Relaxed structures from a DFT study of interstitial H in amorphous In-Ga oxide (In:Ga = 2:1)

They can include metastable forms and reference structures, such as a clean host or a free molecule. Learned potentials proposed many of the starting structures, and made any amorphous part.

A periodic cell (Ga24HIn48O108, charge +1), relaxed in r2SCAN:
181
Lattice="13.1928 0 0 0 13.1928 0 0 0 13.1928" pbc="T T T"
O 9.309 3.277 0.142
O 12.539 8.105 0.058
O 3.973 2.788 0.249
In 8.337 9.235 0.344
In 11.314 12.221 0.305
In 4.786 7.06 0.362
Ga 0.313 1.725 0.499
O 6.634 2.597 0.612
In 3.187 11.979 0.662
In 8.065 12.329 0.73
O 9.606 0.538 0.828
Ga 10.995 7.083 0.875
O 6.655 8.014 0.859
In 0.387 9.721 1.014
O 1.724 0.34 1.107
Ga 10.737 4.218 1.229
Ga 5.257 3.634 1.349
O 5.569 5.371 1.271
In 7.552 6.1 1.322
O 4.598 0.279 1.412
O 1.423 2.959 1.503
O 12.321 0.684 1.567
O 7.131 10.688 1.566
O 9.683 5.827 1.684
In 8.374 2.135 1.815
O 3.812 8.203 1.753
In 5.302 9.648 1.813
O 1.851 10.891 1.905
O 12.097 11 1.92
O 1.085 7.818 2.037
O 12.235 5.146 2.13
In 3.062 1.656 2.229
O 9.111 8.909 2.248
O 10.323 2.823 2.4
O 7.357 0.27 2.46
Ga 0.446 4.057 2.606
O 11.395 7.755 2.593
In 0.529 12.628 2.715
O 4.294 11.317 2.781
O 4.35 3.203 2.919
Ga 5.599 12.733 2.958
In 10.818 9.809 3.066
Ga 11.431 1.585 3.221
O 7.344 3.155 3.33
O 7.451 6.377 3.343
O 1.548 5.259 3.478
In 2.702 7.713 3.507
In 12.967 6.751 3.582
O 12.799 2.826 3.693
In 9.599 6.483 3.706
In 7.911 9.834 3.742
O 5.989 8.916 3.806
Ga 2.734 10.868 3.8
O 9.422 11.294 3.777
O 2.113 0.815 3.952
O 4.814 0.851 4.033
O 4.231 6.376 3.971
Ga 5.941 7.02 4.119
O 12.39 0.236 4.232
Ga 5.78 2.486 4.233
O 1.042 11.379 4.343
O 6.564 11.693 4.284
O 9.799 1.361 4.399
In 8.326 12.958 4.439
In 3.319 4.573 4.542
O 9.54 4.563 4.507
Ga 8.602 2.961 4.75
O 3.263 9.351 4.692
O 9.094 8.132 4.892
O 11.819 9.691 4.863
O 1.072 7.552 5.045
O 11.444 6.444 5.12
Ga 3.413 0.384 5.293
O 7.135 1.585 5.287
In 0.607 1.868 5.261
O 5.22 3.901 5.25
In 5.388 10.361 5.436
In 12.458 11.561 5.469
O 3.561 11.738 5.456
O 2.309 3.153 5.69
In 10.989 4.485 5.946
O 6.362 6.906 5.938
O 7.41 9.704 6.088
In 10.828 8.339 6.177
Ga 7.837 7.913 6.347
O 12.106 2.657 6.365
O 9.268 2.986 6.507
In 10.375 1.12 6.561
O 8.695 12.909 6.575
O 4.333 1.159 6.709
O 1.682 0.768 6.787
Ga 0.821 7.56 6.845
In 5.551 5.063 6.872
O 3.632 5.999 6.861
In 2.517 10.558 6.948
O 11.828 12.902 6.929
In 6.411 0.686 7.022
O 4.553 9.7 7.24
Ga 2.917 2.29 7.306
O 10.351 10.161 7.294
O 0.487 11.019 7.278
O 6.292 11.808 7.327
O 9.217 7.529 7.507
In 8.41 11.028 7.489
O 12.383 8.15 7.657
O 0.763 5.981 7.811
In 4.165 7.749 7.836
O 2.079 8.612 7.848
O 7.249 4.735 7.934
O 4.156 3.653 7.99
O 11.125 4.796 7.974
In 0.369 12.982 8.166
O 1.44 3.131 8.394
In 12.248 3.083 8.467
In 8.65 3.227 8.496
In 2.474 4.998 8.456
In 12.004 10.164 8.516
O 10.304 1.861 8.633
Ga 5.109 11.12 8.578
O 3.34 11.727 8.555
O 7.073 1.755 8.666
O 5.965 7.157 8.696
In 12.301 6.123 9.117
Ga 9.313 8.214 9.218
O 8.055 9.707 9.169
O 12.796 1.332 9.397
Ga 7.065 5.709 9.494
O 3.373 1.451 9.584
O 3.124 6.81 9.599
O 12.067 11.969 9.643
In 4.818 3.028 9.836
O 8.926 12.289 9.878
O 5.538 12.54 9.9
In 10.712 0.382 10.021
In 1.702 8.319 10.045
O 4.966 9.936 10.018
O 10.667 7.043 10.061
Ga 3.44 12.853 10.052
In 1.425 1.968 10.187
O 8.524 4.458 10.231
O 10.407 9.606 10.238
O 0.182 9.774 10.176
O 1.476 12.727 10.211
O 12.55 4.254 10.271
O 8.066 7.168 10.255
In 6.409 8.497 10.332
In 7.352 0.501 10.373
O 5.665 4.898 10.449
O 3.098 4.212 10.624
O 0.182 7.094 10.742
Ga 8.926 10.671 10.805
Ga 4.133 5.927 10.94
Ga 0.22 11.541 10.896
O 8.985 1.673 11.227
O 6.101 2.141 11.182
In 11.769 8.433 11.341
In 9.415 6.061 11.536
O 5.088 7.415 11.556
O 7.389 9.95 11.712
In 5.517 11.211 11.665
O 3.833 12.81 11.929
O 11.443 0.482 11.971
In 7.661 3.447 11.951
O 1.167 2.294 12.139
Ga 12.457 4.364 12.07
O 2.019 8.803 12.231
O 6.77 12.843 12.372
H 2.907 9.112 12.513
O 7.748 5.45 12.597
O 13.027 11.191 12.633
Ga 10.264 1.776 12.674
In 2.417 3.926 12.685
O 3.164 5.97 12.699
In 5.226 1.131 12.799
O 11.114 5.505 12.759
O 9.879 7.909 12.757
O 9.534 11.097 12.784
O 0.692 5.044 12.97
O 11.905 2.932 13.188
In 1.267 6.981 13.185
O 4.399 10.382 13.189

A periodic cell (Ga24HIn48O108, charge +1), relaxed in HSE06:
181
Lattice="13.1928 0 0 0 13.1928 0 0 0 13.1928" pbc="T T T"
In 1.294 6.983 0.037
O 12.556 8.105 0.042
O 4.416 10.401 0.006
O 3.971 2.804 0.232
O 9.304 3.273 0.169
In 8.346 9.235 0.349
In 11.302 12.219 0.285
In 4.815 7.043 0.372
Ga 0.307 1.741 0.49
O 6.634 2.59 0.621
In 3.202 11.984 0.675
In 8.057 12.321 0.741
O 9.584 0.535 0.828
Ga 10.997 7.082 0.877
O 6.68 8 0.853
In 0.367 9.732 0.988
O 1.728 0.345 1.115
Ga 10.736 4.21 1.236
Ga 5.253 3.627 1.34
O 5.596 5.359 1.272
In 7.573 6.1 1.313
O 4.592 0.299 1.422
O 12.321 0.681 1.537
O 1.418 2.965 1.495
O 7.125 10.676 1.563
O 9.694 5.829 1.702
In 8.369 2.122 1.822
O 3.845 8.181 1.753
In 5.3 9.647 1.808
O 1.84 10.886 1.86
O 12.081 10.996 1.894
O 1.103 7.818 2.036
O 12.241 5.14 2.126
In 3.049 1.655 2.224
O 9.12 8.921 2.246
O 10.322 2.805 2.404
O 7.356 0.251 2.476
Ga 0.442 4.051 2.608
O 11.421 7.773 2.575
In 0.518 12.623 2.674
O 4.281 11.325 2.769
O 4.347 3.186 2.908
Ga 5.595 12.731 2.968
In 10.813 9.818 3.06
Ga 11.433 1.577 3.222
O 7.457 6.359 3.33
O 7.358 3.112 3.36
O 1.552 5.247 3.465
In 2.718 7.703 3.497
In 12.969 6.758 3.572
O 12.804 2.816 3.69
In 9.591 6.457 3.722
In 7.905 9.823 3.727
O 6.003 8.893 3.791
Ga 2.728 10.868 3.793
O 9.393 11.282 3.766
O 2.127 0.832 3.961
O 4.23 6.361 3.984
O 4.827 0.842 4.053
Ga 5.949 6.997 4.113
O 12.403 0.228 4.197
Ga 5.793 2.466 4.256
O 1.032 11.379 4.285
O 6.54 11.672 4.293
O 9.799 1.344 4.413
In 3.325 4.537 4.483
O 9.547 4.544 4.526
In 8.317 12.938 4.454
O 3.301 9.347 4.631
Ga 8.621 2.933 4.764
O 9.1 8.116 4.887
O 11.787 9.729 4.864
O 1.08 7.545 5.031
O 11.441 6.437 5.096
O 5.203 3.885 5.249
Ga 3.414 0.378 5.293
O 7.132 1.558 5.322
In 0.61 1.875 5.256
In 5.36 10.316 5.406
In 12.489 11.574 5.448
O 3.529 11.727 5.468
O 2.3 3.174 5.678
In 11.005 4.476 5.937
O 6.382 6.875 5.924
O 7.391 9.686 6.079
In 10.826 8.348 6.166
Ga 7.838 7.901 6.334
O 12.109 2.658 6.366
O 9.27 2.973 6.525
In 10.365 1.109 6.574
O 8.733 12.867 6.559
O 4.31 1.155 6.72
O 1.662 0.794 6.794
Ga 0.836 7.572 6.835
In 5.533 5.053 6.863
O 3.661 6.022 6.925
O 11.84 12.911 6.889
In 6.382 0.684 7.042
In 2.536 10.596 7.019
O 4.553 9.714 7.239
Ga 2.903 2.32 7.286
O 10.347 10.136 7.32
O 0.503 11.047 7.267
O 6.322 11.822 7.363
O 9.214 7.541 7.5
In 8.406 10.999 7.458
O 12.393 8.172 7.614
O 0.785 6.018 7.837
O 2.085 8.634 7.846
O 7.211 4.718 7.941
O 11.165 4.803 7.944
In 4.173 7.772 7.876
O 4.145 3.644 8.007
In 0.346 13.001 8.15
O 1.449 3.144 8.412
In 12.238 3.084 8.469
In 8.621 3.211 8.498
In 2.48 5.012 8.47
In 12.016 10.166 8.501
O 10.301 1.857 8.642
Ga 5.141 11.134 8.601
O 3.374 11.738 8.593
O 7.107 1.712 8.667
O 5.974 7.191 8.711
In 12.295 6.121 9.107
Ga 9.312 8.223 9.21
O 8.075 9.725 9.173
O 12.796 1.34 9.388
Ga 7.05 5.713 9.489
O 3.117 6.843 9.619
O 12.065 11.977 9.616
O 3.374 1.465 9.66
In 4.777 3.062 9.876
O 8.934 12.312 9.948
O 5.544 12.549 9.934
In 10.707 0.377 10.019
O 10.654 7.038 10.046
In 1.667 8.309 10.031
O 5.012 9.948 10.028
O 0.189 9.789 10.147
Ga 3.447 12.865 10.084
In 1.415 1.951 10.184
O 8.506 4.456 10.219
O 8.066 7.168 10.249
O 1.473 12.731 10.199
O 12.509 4.262 10.268
O 10.413 9.602 10.256
In 7.347 0.509 10.397
O 5.64 4.926 10.441
In 6.422 8.495 10.355
O 3.086 4.256 10.628
O 0.139 7.112 10.695
Ga 8.931 10.669 10.806
Ga 0.214 11.543 10.873
Ga 4.124 5.959 10.953
O 6.088 2.162 11.186
O 8.954 1.703 11.251
In 11.751 8.414 11.339
In 9.411 6.063 11.522
O 5.094 7.427 11.577
O 7.404 9.949 11.719
In 5.531 11.215 11.679
O 11.406 0.487 11.964
In 7.674 3.439 11.955
O 3.836 12.808 11.952
O 1.16 2.306 12.128
Ga 12.446 4.38 12.067
O 2.012 8.768 12.208
O 6.762 12.85 12.396
H 2.895 9.081 12.476
O 7.773 5.433 12.599
O 13.004 11.197 12.605
Ga 10.243 1.776 12.683
In 2.411 3.933 12.672
O 3.178 5.97 12.725
In 5.224 1.137 12.803
O 11.1 5.51 12.759
O 9.882 7.903 12.761
O 9.528 11.098 12.814
O 0.7 5.07 12.928
O 11.9 2.945 13.183

A periodic cell (Ga24In48O108), relaxed in r2SCAN:
180
Lattice="13.1928 0 0 0 13.1928 0 0 0 13.1928" pbc="T T T"
O 9.3 3.263 0.127
In 1.229 6.943 0.07
O 12.43 8.088 0.116
O 4.556 10.481 0.085
O 3.968 2.784 0.237
In 8.326 9.238 0.344
In 11.335 12.206 0.279
In 4.702 7.156 0.375
Ga 0.322 1.704 0.484
O 6.618 2.621 0.612
In 3.216 11.969 0.663
In 8.08 12.331 0.725
O 9.614 0.536 0.82
In 0.553 9.71 0.803
Ga 10.942 7.089 0.891
O 6.634 8.038 0.863
O 1.734 0.33 1.104
Ga 10.727 4.215 1.209
Ga 5.232 3.672 1.325
O 5.509 5.418 1.259
In 7.502 6.113 1.304
O 4.609 0.289 1.422
O 12.322 0.666 1.536
O 1.422 2.95 1.489
O 7.2 10.695 1.613
O 9.645 5.807 1.663
In 8.367 2.144 1.801
O 12.17 10.956 1.844
O 3.848 8.248 1.863
In 5.349 9.679 1.869
O 1.886 10.891 1.912
O 12.223 5.125 2.119
O 1.073 7.785 2.094
In 3.061 1.649 2.228
O 9.15 8.916 2.228
O 10.323 2.811 2.38
O 7.371 0.283 2.457
Ga 0.431 4.038 2.591
O 11.339 7.685 2.649
In 0.513 12.561 2.667
O 4.325 11.337 2.837
O 4.344 3.217 2.906
In 10.89 9.796 3.007
Ga 5.617 12.756 2.977
Ga 11.433 1.563 3.19
O 7.346 3.17 3.324
O 7.439 6.397 3.328
O 1.532 5.223 3.479
In 12.973 6.74 3.595
In 2.686 7.74 3.562
O 12.797 2.797 3.671
In 9.598 6.485 3.686
O 6.026 8.94 3.848
In 7.97 9.834 3.752
Ga 2.751 10.89 3.817
O 9.484 11.293 3.772
O 2.129 0.815 3.954
O 4.827 0.873 4.043
O 4.218 6.395 4.029
Ga 5.936 7.037 4.128
O 12.385 0.204 4.185
Ga 5.787 2.508 4.235
O 1.056 11.395 4.348
O 6.601 11.717 4.296
O 9.81 1.367 4.391
In 8.364 12.953 4.427
In 3.316 4.558 4.506
O 9.547 4.566 4.489
Ga 8.607 2.967 4.737
O 3.239 9.379 4.75
O 11.84 9.677 4.835
O 9.099 8.129 4.887
O 11.452 6.434 5.139
O 1.077 7.524 5.081
In 0.612 1.85 5.236
Ga 3.417 0.396 5.305
O 7.148 1.599 5.28
O 5.217 3.92 5.252
In 5.427 10.395 5.465
In 12.455 11.549 5.455
O 3.585 11.756 5.481
O 2.31 3.152 5.673
In 10.991 4.489 5.939
O 6.388 6.904 5.936
O 7.449 9.721 6.1
In 10.844 8.341 6.16
O 12.118 2.667 6.348
Ga 7.849 7.923 6.344
In 10.385 1.135 6.549
O 9.272 2.998 6.494
O 8.715 12.914 6.568
O 4.344 1.179 6.713
O 1.696 0.774 6.772
In 5.523 5.104 6.875
O 3.619 6.037 6.936
Ga 0.851 7.548 6.889
In 2.526 10.523 6.935
O 11.851 12.928 6.887
In 6.421 0.693 7.008
Ga 2.918 2.314 7.293
O 4.58 9.698 7.252
O 10.392 10.177 7.276
O 0.492 11.012 7.259
O 6.308 11.814 7.323
O 9.228 7.536 7.502
In 8.447 11.037 7.502
O 12.379 8.126 7.655
O 0.748 5.939 7.798
O 7.224 4.734 7.933
In 4.113 7.783 7.936
O 2.073 8.62 7.892
O 4.146 3.667 7.991
O 11.097 4.78 7.974
In 0.378 12.975 8.135
O 1.442 3.124 8.393
In 12.262 3.088 8.452
In 8.652 3.241 8.481
In 2.462 5.009 8.504
In 12.04 10.126 8.518
O 3.353 11.726 8.545
O 10.303 1.865 8.615
Ga 5.118 11.117 8.571
O 7.088 1.753 8.655
O 5.936 7.154 8.716
In 12.277 6.129 9.09
Ga 9.309 8.197 9.222
O 8.072 9.702 9.167
O 12.791 1.323 9.37
Ga 7.04 5.704 9.495
O 3.385 1.452 9.584
O 12.071 11.965 9.604
O 3.081 6.832 9.686
In 4.813 3.027 9.829
O 8.935 12.278 9.854
O 5.556 12.538 9.891
In 10.721 0.378 9.991
O 4.977 9.937 10.02
Ga 3.453 12.851 10.037
O 10.628 7.015 10.056
In 1.423 1.941 10.172
O 8.506 4.449 10.225
O 8.046 7.158 10.25
O 10.423 9.589 10.24
O 0.197 9.788 10.181
O 1.485 12.748 10.169
O 12.548 4.242 10.254
In 1.713 8.333 10.31
In 6.409 8.493 10.349
In 7.362 0.501 10.362
O 5.652 4.888 10.459
O 3.088 4.208 10.619
O 0.105 7.074 10.705
Ga 8.947 10.665 10.801
Ga 0.23 11.56 10.855
Ga 4.132 5.919 10.982
O 8.984 1.671 11.213
O 6.095 2.131 11.173
In 11.739 8.383 11.364
In 9.386 6.041 11.538
O 5.107 7.4 11.575
O 7.402 9.957 11.706
In 5.537 11.222 11.657
O 11.431 0.471 11.942
In 7.649 3.434 11.942
O 3.836 12.806 11.916
Ga 12.433 4.359 12.048
O 1.178 2.264 12.126
O 1.818 8.75 12.42
O 6.791 12.862 12.369
O 7.716 5.43 12.593
O 13.088 11.286 12.603
Ga 10.265 1.766 12.659
In 2.404 3.912 12.676
O 11.086 5.481 12.748
O 3.167 5.942 12.721
In 5.228 1.13 12.801
O 9.809 7.875 12.75
O 9.549 11.096 12.762
O 0.674 5.02 12.954
O 11.901 2.914 13.164

A periodic cell (Ga24In48O108), relaxed in HSE06:
180
Lattice="13.1928 0 0 0 13.1928 0 0 0 13.1928" pbc="T T T"
O 12.425 8.072 0.137
O 4.571 10.501 0.091
O 3.964 2.805 0.213
O 9.291 3.254 0.154
In 1.263 6.937 0.16
In 11.319 12.201 0.241
In 8.328 9.231 0.345
In 4.743 7.118 0.395
Ga 0.314 1.717 0.47
O 6.613 2.606 0.623
In 0.527 9.731 0.743
In 3.232 11.976 0.678
In 8.07 12.315 0.733
O 9.588 0.525 0.81
Ga 10.942 7.064 0.916
O 6.661 8.014 0.865
O 1.735 0.336 1.112
Ga 10.723 4.189 1.214
Ga 5.225 3.656 1.321
O 5.541 5.396 1.281
In 7.526 6.1 1.309
O 4.598 0.314 1.433
O 12.316 0.654 1.486
O 1.41 2.954 1.473
O 7.191 10.675 1.604
O 9.654 5.792 1.682
In 8.359 2.12 1.808
O 1.867 10.885 1.847
O 12.148 10.943 1.801
O 3.878 8.219 1.856
In 5.34 9.674 1.862
O 12.222 5.107 2.107
O 1.092 7.754 2.126
In 3.039 1.648 2.227
O 9.167 8.925 2.213
O 10.321 2.776 2.381
O 7.371 0.258 2.471
Ga 0.418 4.02 2.594
In 0.488 12.534 2.606
O 11.342 7.675 2.666
O 4.307 11.348 2.814
O 4.335 3.195 2.897
In 10.889 9.799 2.998
Ga 5.612 12.755 2.986
Ga 11.431 1.537 3.189
O 7.454 6.381 3.326
O 7.36 3.124 3.351
O 1.524 5.189 3.479
In 12.981 6.733 3.6
In 2.71 7.735 3.562
O 12.798 2.767 3.665
In 9.608 6.463 3.704
In 7.967 9.817 3.727
O 6.044 8.916 3.829
Ga 2.754 10.894 3.818
O 9.452 11.277 3.751
O 2.147 0.855 3.978
O 4.221 6.375 4.038
O 12.385 0.171 4.126
O 4.844 0.863 4.067
Ga 5.946 7.013 4.122
Ga 5.803 2.485 4.261
O 1.054 11.394 4.278
O 6.577 11.693 4.3
O 9.806 1.347 4.407
In 8.355 12.926 4.445
In 3.319 4.525 4.458
O 9.565 4.546 4.499
Ga 8.631 2.941 4.747
O 3.304 9.379 4.687
O 11.809 9.717 4.833
O 9.109 8.119 4.88
O 11.457 6.427 5.135
O 1.093 7.514 5.061
In 0.623 1.875 5.239
Ga 3.421 0.396 5.309
O 7.15 1.573 5.318
O 5.199 3.901 5.251
In 5.408 10.35 5.439
In 12.49 11.566 5.426
O 3.555 11.751 5.49
O 2.3 3.187 5.681
In 11.002 4.485 5.938
O 6.403 6.879 5.926
O 7.439 9.707 6.095
In 10.846 8.355 6.153
Ga 7.852 7.913 6.325
O 12.125 2.678 6.353
O 9.273 2.994 6.509
In 10.375 1.131 6.562
O 8.765 12.867 6.551
O 4.324 1.18 6.727
O 1.679 0.806 6.781
O 11.869 12.953 6.833
In 5.503 5.092 6.865
Ga 0.877 7.557 6.872
In 6.391 0.691 7.03
O 3.644 6.053 6.999
In 2.547 10.569 7.006
O 0.51 11.053 7.226
Ga 2.908 2.344 7.285
O 4.594 9.723 7.257
O 10.407 10.148 7.319
O 6.349 11.831 7.36
O 9.224 7.547 7.49
In 8.459 11.009 7.475
O 12.396 8.137 7.616
O 0.769 5.972 7.821
O 2.104 8.639 7.814
O 7.181 4.72 7.944
O 4.137 3.664 8.011
O 11.129 4.795 7.952
In 4.112 7.811 7.959
In 0.351 13.002 8.108
O 1.449 3.135 8.418
In 12.257 3.103 8.458
In 8.621 3.226 8.483
In 2.462 5.024 8.518
In 12.088 10.115 8.511
O 10.295 1.865 8.624
Ga 5.153 11.133 8.587
O 3.39 11.745 8.579
O 7.123 1.713 8.654
O 5.927 7.19 8.738
In 12.267 6.152 9.068
Ga 9.301 8.196 9.212
O 8.111 9.718 9.177
O 12.78 1.336 9.355
Ga 7.011 5.711 9.491
O 12.082 11.973 9.57
O 3.394 1.479 9.655
O 3.055 6.893 9.714
In 4.772 3.073 9.873
O 8.949 12.297 9.918
O 5.564 12.554 9.921
In 10.724 0.369 9.976
O 10.585 6.989 10.041
O 5.026 9.958 10.03
O 0.359 9.883 10.06
Ga 3.476 12.877 10.061
In 1.412 1.914 10.167
O 12.515 4.275 10.247
O 8.473 4.442 10.217
O 8.032 7.155 10.247
O 1.496 12.798 10.155
O 10.454 9.58 10.269
In 7.362 0.508 10.381
In 1.684 8.339 10.363
In 6.411 8.492 10.377
O 5.617 4.927 10.46
O 3.069 4.271 10.62
O 0.023 7.159 10.653
Ga 8.964 10.66 10.803
Ga 0.256 11.583 10.814
Ga 4.109 5.964 10.994
O 8.944 1.702 11.235
O 6.079 2.151 11.175
In 11.635 8.31 11.421
In 9.362 6.016 11.523
O 5.098 7.422 11.602
O 7.419 9.951 11.71
In 5.552 11.229 11.669
O 11.39 0.478 11.924
O 3.841 12.805 11.936
In 7.651 3.417 11.952
Ga 12.42 4.376 12.043
O 1.163 2.284 12.111
O 1.784 8.725 12.449
O 6.784 12.868 12.39
O 13.051 11.28 12.545
O 7.724 5.404 12.604
Ga 10.239 1.762 12.661
In 2.393 3.922 12.66
O 11.065 5.483 12.738
In 5.221 1.135 12.803
O 3.178 5.943 12.757
O 9.805 7.849 12.761
O 9.544 11.088 12.781
O 0.681 5.056 12.901
O 11.891 2.926 13.152

A periodic cell (Ga24HIn48O108, charge +1), relaxed in r2SCAN:
181
Lattice="13.1928 0 0 0 13.1928 0 0 0 13.1928" pbc="T T T"
In 1.081 6.91 0.046
O 4.572 10.508 0.071
O 9.306 3.273 0.212
O 12.283 8.184 0.203
In 8.261 9.277 0.224
O 3.977 2.788 0.263
In 4.676 7.151 0.34
In 11.341 12.173 0.298
Ga 0.336 1.686 0.498
O 6.616 2.632 0.626
In 3.209 11.979 0.647
O 6.64 8.038 0.836
In 0.566 9.694 0.836
In 8.097 12.34 0.751
O 9.615 0.595 0.915
Ga 10.785 4.396 1.034
O 1.714 0.318 1.112
Ga 10.659 7.6 1.106
Ga 5.232 3.689 1.335
O 5.51 5.438 1.258
In 7.511 6.127 1.274
O 4.596 0.287 1.431
O 1.431 2.933 1.528
O 12.308 0.681 1.591
O 9.708 5.961 1.619
O 7.253 10.641 1.631
In 8.341 2.154 1.815
O 3.842 8.254 1.822
In 5.342 9.676 1.845
O 9.411 8.943 1.948
O 1.917 10.879 1.917
O 12.21 10.998 1.892
O 12.231 5.123 2.147
O 1.063 7.762 2.074
In 3.068 1.638 2.249
O 10.415 2.984 2.415
O 7.355 0.277 2.469
Ga 0.422 4.019 2.61
In 0.547 12.543 2.698
O 4.349 11.32 2.837
O 4.363 3.213 2.918
O 11.368 7.758 2.864
Ga 5.603 12.751 2.992
In 10.977 9.881 3.121
Ga 11.484 1.501 3.195
H 10.264 3.584 3.229
O 7.504 6.343 3.311
O 7.365 3.164 3.356
O 1.522 5.208 3.508
In 2.702 7.725 3.523
In 13 6.707 3.607
In 7.994 9.787 3.647
O 12.791 2.775 3.7
In 9.648 6.419 3.729
O 9.455 11.264 3.683
O 6.087 8.882 3.777
Ga 2.779 10.862 3.82
O 2.124 0.764 3.944
O 4.243 6.372 3.964
O 4.819 0.868 4.058
Ga 5.968 6.984 4.082
O 12.415 0.176 4.237
Ga 5.767 2.502 4.245
O 9.82 1.365 4.319
O 6.603 11.691 4.281
O 9.7 4.389 4.352
O 1.082 11.335 4.359
In 8.357 12.919 4.412
In 3.338 4.561 4.507
O 3.345 9.341 4.692
Ga 8.557 2.894 4.806
O 9.104 8.152 4.801
O 11.856 9.749 4.96
O 1.082 7.554 5.067
In 0.638 1.832 5.25
O 11.408 6.386 5.191
Ga 3.404 0.373 5.325
O 7.149 1.583 5.296
O 5.252 3.935 5.255
In 5.418 10.333 5.406
O 3.591 11.732 5.477
O 2.367 3.099 5.619
In 12.563 11.59 5.553
O 6.42 6.879 5.887
In 11.012 4.459 5.987
O 7.443 9.721 6.055
In 10.834 8.35 6.171
O 12.116 2.639 6.341
Ga 7.848 7.939 6.288
In 10.421 1.102 6.549
O 9.299 3.012 6.503
O 8.788 12.896 6.507
O 4.366 1.175 6.71
O 1.73 0.744 6.759
In 5.536 5.124 6.883
O 3.625 6.058 6.871
Ga 0.836 7.606 6.875
In 6.409 0.699 7.036
In 2.56 10.573 6.998
O 11.921 12.96 6.978
O 4.598 9.719 7.245
Ga 2.946 2.302 7.283
O 10.352 10.155 7.318
O 0.53 11.024 7.338
O 6.361 11.831 7.327
O 9.215 7.523 7.446
In 8.432 11.036 7.47
O 12.373 8.152 7.654
O 0.734 5.989 7.778
O 7.237 4.726 7.93
In 4.091 7.803 7.913
O 2.075 8.642 7.897
O 4.159 3.679 7.989
O 11.1 4.73 8.037
O 1.443 3.176 8.235
In 0.468 12.989 8.245
In 12.262 3.018 8.436
In 2.465 5.037 8.399
In 8.667 3.235 8.503
In 12.012 10.136 8.54
O 3.417 11.818 8.506
O 10.33 1.841 8.628
Ga 5.155 11.16 8.57
O 7.136 1.741 8.658
O 5.895 7.122 8.682
In 12.306 6.103 9.108
O 8.045 9.689 9.125
Ga 9.295 8.192 9.177
O 12.902 1.346 9.452
O 3.3 1.471 9.543
Ga 7.007 5.681 9.497
O 3.037 6.799 9.658
O 12.072 11.948 9.653
In 4.774 3.011 9.844
O 8.947 12.302 9.838
O 5.598 12.564 9.894
In 10.758 0.361 10.016
O 10.627 7.008 9.994
O 4.961 9.957 9.995
Ga 3.373 12.882 10.05
In 1.449 2.334 10.168
O 12.821 4.146 10.204
O 8.467 4.434 10.229
O 8.021 7.15 10.206
O 10.386 9.576 10.231
O 0.112 9.699 10.223
O 1.498 12.562 10.17
In 1.66 8.279 10.326
In 6.384 8.498 10.291
In 7.379 0.509 10.384
O 5.58 4.89 10.442
O 2.984 4.115 10.612
Ga 8.931 10.675 10.738
O 0.068 7.003 10.807
Ga 0.22 11.477 10.891
Ga 4.088 5.926 10.965
O 6.089 2.14 11.175
O 8.986 1.694 11.267
In 11.677 8.351 11.389
In 9.377 6.039 11.494
O 5.078 7.415 11.54
O 7.372 9.998 11.636
In 5.522 11.257 11.627
O 3.84 12.834 11.907
O 11.4 0.444 11.986
In 7.668 3.416 11.968
Ga 12.474 4.266 11.978
O 1.218 2.239 12.159
O 1.752 8.699 12.433
O 6.799 12.875 12.405
O 11.058 5.314 12.532
O 7.721 5.418 12.583
O 9.74 7.89 12.636
O 13.09 11.258 12.645
Ga 10.276 1.77 12.704
In 2.404 3.912 12.747
O 3.138 5.934 12.677
In 5.231 1.137 12.813
O 9.527 11.143 12.752
O 0.634 4.964 12.996
O 11.918 2.869 13.162
